Relaxed point defects in CaTeSb4Y4 (I4/mmm)

Each is one defect in a periodic cell, named by the atoms that it adds and removes. Nearby atoms may have rearranged, and its site needn't be the most stable one. Unless it was free, the lattice is the bulk crystal's, which may come from another functional.

One interstitial H atom (Ca2HSb8Te2Y8), relaxed in r2SCAN with the lattice free:
21
Lattice="-4.3948 4.4204 0 -10.9871 11.051 -15.6501 -15.3833 6.6293 -15.6502" pbc="T T T"
Y -19.769 15.37 -21.885
Sb -21.978 17.56 -21.864
Y -17.587 8.923 -18.758
Y -17.581 12.976 -18.758
Sb -19.572 15.368 -18.791
H -17.584 10.95 -18.103
Ca -15.374 10.948 -15.596
Te -17.581 13.148 -15.585
Te -13.191 13.174 -15.585
Ca -15.398 15.373 -15.596
Sb -10.988 6.529 -12.432
Y -13.191 8.738 -12.41
Y -8.792 8.742 -12.41
Sb -10.994 10.951 -12.432
Y -10.991 6.523 -9.321
Y -6.597 6.537 -9.321
Sb -13.181 8.738 -9.326
Sb -8.801 8.743 -9.326
Sb -6.597 6.551 -6.214
Y -8.806 8.741 -6.235
Sb -4.608 4.322 -3.141
